Relaxed structures: R32 Ni3S2(10-11) on I4/mmm In(101)

3 cells of Ni3S2(10-11) on 5 of In(101), with [10-1-2] along [1-3-1]; the film is strained by +0.4% and −2.2% in the plane and +1.1% along its normal. The learned potential PET-MAD placed the film on the substrate, for up to three pairs of terminations. DFT then relaxed up to 6 Å on each side of the interface, with the rest of the substrate held and the rest of the film rigid, and the same atoms of each slab alone.

The interface (25 In, 27 Ni and 18 S atoms), relaxed in r2SCAN+rVV10:
70
Lattice="4.9605 2.8819 0 -6.614 5.7638 0 0 0 38.4" pbc="T T F"
In 1.653 1.05 7.594
In -3.307 3.932 7.594
In 0 3.932 7.594
In 3.307 3.932 7.594
In -1.653 6.814 7.594
In 0 0.064 10.302
In -1.653 2.946 10.302
In 1.654 2.946 10.302
In -3.307 5.828 10.302
In 0 5.828 10.302
In 0 1.969 12.933
In 3.307 1.969 12.933
In -4.96 4.851 12.933
In -1.653 4.851 12.933
In 1.653 4.851 12.933
In -1.65 6.765 15.531
In 1.523 1.147 15.634
In -3.379 3.821 15.62
In 3.159 3.922 15.676
In -0.154 3.889 16.084
In -3.545 5.719 18.116
In 4.462 2.716 18.216
In -2.251 2.705 18.529
In -0.382 5.876 18.621
In 1.017 2.494 18.73
Ni 1.38 4.455 20.543
Ni 0.298 0.685 20.642
Ni -2.446 5.469 20.6
S 3.115 3.117 20.802
S -0.789 4.056 20.806
S -4.605 5.087 20.756
Ni -1.399 2.178 21.729
Ni -0.252 6.049 21.653
Ni -4.117 7.007 21.727
S 0.568 1.668 22.745
S 1.655 5.507 22.736
S -2.17 6.464 22.717
Ni 4.043 2.87 22.799
Ni 0.172 3.84 22.776
Ni -3.675 4.798 22.764
Ni -2.414 5.544 24.744
Ni 0.342 0.742 24.759
S 3.104 3.146 24.793
S -0.755 4.108 24.791
Ni 1.438 4.584 24.751
S -4.606 5.068 24.781
Ni -1.343 2.222 25.787
Ni -0.241 6.065 25.787
Ni -4.099 7.025 25.787
S 0.599 1.697 26.785
Ni 4.056 2.901 26.816
Ni 0.198 3.862 26.816
Ni -3.66 4.823 26.816
S 1.702 5.539 26.785
S -2.156 6.5 26.785
Ni 0.391 0.784 28.774
S 3.136 3.156 28.828
S -0.722 4.116 28.828
Ni 1.493 4.627 28.774
S -4.58 5.077 28.828
Ni -2.365 5.588 28.774
Ni -1.33 2.21 29.872
Ni -0.227 6.053 29.872
Ni -4.085 7.013 29.872
Ni 4.182 2.812 30.741
Ni 0.324 3.773 30.741
Ni -3.535 4.734 30.741
S 0.574 1.635 30.89
S 1.676 5.477 30.89
S -2.182 6.438 30.89

The strained slab of R32 Ni3S2(10-11) alone (27 Ni and 18 S atoms), relaxed in r2SCAN+rVV10:
45
Lattice="4.9605 2.8819 0 -6.614 5.7638 0 0 0 24" pbc="T T F"
S 3.194 3.162 6.886
S -0.664 4.123 6.886
S -4.522 5.083 6.886
Ni 0.375 0.623 7.032
Ni 1.478 4.466 7.032
Ni -2.38 5.426 7.032
Ni -1.309 2.234 7.915
Ni -0.207 6.077 7.915
Ni -4.065 7.038 7.915
S 0.61 1.701 8.955
Ni 4.035 2.899 9.003
Ni 0.177 3.86 9.003
Ni -3.681 4.821 9.003
S 1.712 5.544 8.955
S -2.146 6.504 8.955
Ni 0.36 0.767 10.963
S 3.127 3.171 10.998
S -0.731 4.132 10.998
Ni 1.462 4.61 10.963
S -4.589 5.093 10.998
Ni -2.396 5.57 10.963
Ni -1.318 2.248 12
Ni -0.216 6.091 12
Ni -4.074 7.052 12
S 0.624 1.723 12.999
Ni 4.081 2.928 13.03
Ni 0.223 3.888 13.03
Ni -3.635 4.849 13.03
S 1.726 5.565 12.999
S -2.132 6.526 12.999
Ni 0.415 0.811 14.988
S 3.161 3.182 15.041
S -0.697 4.143 15.041
Ni 1.518 4.653 14.988
S -4.556 5.103 15.041
Ni -2.34 5.614 14.988
Ni -1.305 2.236 16.085
Ni -0.202 6.079 16.085
Ni -4.061 7.04 16.085
Ni 4.206 2.839 16.955
Ni 0.348 3.799 16.955
Ni -3.51 4.76 16.955
S 0.599 1.661 17.104
S 1.701 5.504 17.104
S -2.157 6.464 17.104
